Relaxed surfaces of Tm2In3 (P4/m)

Miller indices refer to the conventional cell with roughly a = 7.5 Å, c = 4.6 Å. A slab's termination, or an adsorbate's site, needn't be the most stable one. Unless it was free, the lattice is the bulk crystal's, which may come from another functional.

A (121) slab (24 In and 16 Tm atoms), relaxed in r2SCAN:
40
Lattice="8.6903 0 0 -3.9551 10.7156 0 0 0 23.6444" pbc="T T F"
In 0.351 0.428 7.632
In 0.512 3.399 7.558
In 3.241 1.057 7.659
In 6.654 5.225 7.807
Tm 1.036 6.533 7.795
In 4.152 7.178 7.773
Tm 6.326 1.949 7.874
Tm 3.581 4.14 7.939
Tm -1.72 8.641 7.948
In 1.275 9.602 7.89
Tm 3.605 9.392 9.959
In 2.377 2.708 10.413
In 5.523 3.806 10.424
In 2.897 6.046 10.411
Tm 0.01 4.802 10.494
In 0.313 8.168 10.524
In 7.93 1.732 10.555
Tm 5.919 6.942 10.628
In -2.083 10.182 10.626
Tm 4.785 0.657 10.667
Tm 1.184 1.44 13.017
Tm 2.318 7.725 12.977
In 5.23 8.915 13.018
In 6.79 0.214 13.12
In -0.827 6.65 13.09
In 4.206 2.336 13.233
Tm 7.093 3.58 13.151
In 1.579 4.576 13.22
In 4.725 5.674 13.231
Tm -0.458 9.705 13.685
Tm 3.522 4.242 15.705
Tm -3.823 10.456 15.697
Tm 6.067 1.848 15.849
In 0.449 3.157 15.838
Tm 0.777 6.433 15.77
In 1.872 9.495 15.754
In 2.95 1.204 15.872
In 3.862 7.325 15.986
In -1.938 7.954 16.012
In 6.591 4.983 16.087

A (100) slab (12 In and 8 Tm atoms), relaxed in r2SCAN with the first 8 atoms held:
20
Lattice="4.536 0 0 0 7.4125 0 0 0 29.3625" pbc="T T F"
Tm 0 5.96 12.301
In 2.268 0.763 12.713
Tm 0 2.762 13.61
In 2.268 5.063 14.3
In 0 0 15.063
In 2.268 2.35 15.825
Tm 0 4.651 16.515
In 2.268 6.65 17.412
In 0 0.013 7.79
In 2.268 2.295 8.478
Tm 0 4.507 8.989
In 2.268 6.639 9.962
Tm 0 1.519 10.541
In 2.268 3.728 11.34
Tm 0 1.418 17.828
In 2.268 3.726 18.712
Tm 0 6.018 19.758
In 2.268 0.753 20.156
Tm 0 2.8 20.921
In 2.268 4.901 21.61

A (210) slab (48 In and 32 Tm atoms), relaxed in r2SCAN:
80
Lattice="4.536 0 0 0 33.1499 0 0 0 28.56" pbc="T T F"
In 0 33.131 7.773
In 2.268 13.922 8.026
In 2.268 30.732 8.065
Tm 0 11.707 8.443
Tm 0 28.378 8.387
In 2.268 9.471 8.647
In 2.268 26.079 8.61
Tm 0 7.256 9.081
Tm 0 23.814 9.055
Tm 0 2.737 9.333
In 2.268 5.023 9.422
In 2.268 21.554 9.43
Tm 0 19.261 9.452
In 2.268 16.975 9.946
In 2.268 0.363 10.002
Tm 0 14.776 10.081
Tm 0 31.221 10.327
In 2.268 12.274 10.604
In 2.268 28.844 10.565
In 0 9.83 10.937
In 0 26.416 10.876
In 2.268 7.507 11.337
In 2.268 24.088 11.296
In 2.268 2.944 11.754
Tm 0 5.147 11.803
In 2.268 19.525 11.808
Tm 0 21.734 11.815
Tm 0 0.807 12.383
Tm 0 17.356 12.356
In 2.268 14.951 12.521
In 2.268 31.522 12.612
Tm 0 12.425 12.761
Tm 0 28.951 12.777
In 2.268 10.294 13.414
In 2.268 26.864 13.403
Tm 0 24.728 13.55
Tm 0 8.128 13.59
In 2.268 22.368 13.948
In 2.268 5.778 13.974
In 0 3.326 14.28
In 0 19.879 14.28
In 2.268 0.837 14.612
In 2.268 17.427 14.586
Tm 0 15.077 14.97
Tm 0 31.627 15.01
In 2.268 12.911 15.145
In 2.268 29.49 15.157
Tm 0 10.78 15.799
Tm 0 27.404 15.783
In 2.268 24.833 15.948
In 2.268 8.254 16.039
Tm 0 5.849 16.204
Tm 0 22.398 16.177
Tm 0 1.471 16.745
In 2.268 3.68 16.752
Tm 0 18.057 16.757
In 2.268 20.261 16.806
In 2.268 15.698 17.223
In 2.268 32.267 17.264
In 0 13.375 17.623
In 0 29.939 17.684
In 2.268 10.931 17.956
In 2.268 27.51 17.995
Tm 0 25.133 18.233
Tm 0 8.429 18.479
In 2.268 6.23 18.614
In 2.268 22.842 18.558
In 2.268 1.651 19.13
Tm 0 3.944 19.107
In 2.268 18.182 19.138
Tm 0 20.468 19.227
Tm 0 15.949 19.479
Tm 0 32.541 19.505
In 2.268 13.734 19.913
In 2.268 30.275 19.949
Tm 0 11.498 20.117
Tm 0 27.977 20.173
In 2.268 9.283 20.534
In 2.268 25.623 20.495
In 0 23.224 20.787

A (310) slab (30 In and 20 Tm atoms), relaxed in r2SCAN:
50
Lattice="4.536 0 0 0 23.4405 0 0 0 25.0422" pbc="T T F"
In 2.268 12.037 7.673
Tm 0 14.358 7.671
Tm 0 18.829 7.697
In 0 9.177 7.77
In 2.268 2.246 7.873
Tm 0 4.527 7.919
In 2.268 6.82 7.92
In 2.268 16.55 7.926
In 2.268 21.123 8.002
Tm 0 23.405 7.955
Tm 0 11.636 9.794
In 2.268 18.78 10.03
In 2.268 9.349 10.094
In 2.268 14.143 10.062
In 0 2.293 10.159
In 2.268 4.714 10.202
Tm 0 7.11 10.198
In 2.268 23.359 10.205
Tm 0 16.547 10.321
Tm 0 20.974 10.388
In 2.268 11.722 12.238
Tm 0 4.475 12.445
Tm 0 0.242 12.531
In 2.268 7.032 12.521
Tm 0 13.823 12.511
In 2.268 16.222 12.468
In 0 18.752 12.521
Tm 0 9.589 12.597
In 2.268 21.283 12.574
In 2.268 2.342 12.805
Tm 0 16.531 14.654
Tm 0 20.958 14.721
Tm 0 6.955 14.844
In 2.268 9.35 14.84
In 2.268 14.146 14.837
In 2.268 4.716 14.948
In 0 11.771 14.883
In 2.268 18.725 15.012
In 2.268 23.362 14.981
Tm 0 2.429 15.249
In 2.268 16.382 17.041
In 2.268 7.244 17.122
Tm 0 9.537 17.123
Tm 0 14.1 17.087
In 2.268 20.955 17.116
In 2.268 11.818 17.169
In 0 4.887 17.272
Tm 0 18.676 17.345
In 2.268 2.028 17.37
Tm 0 23.147 17.371
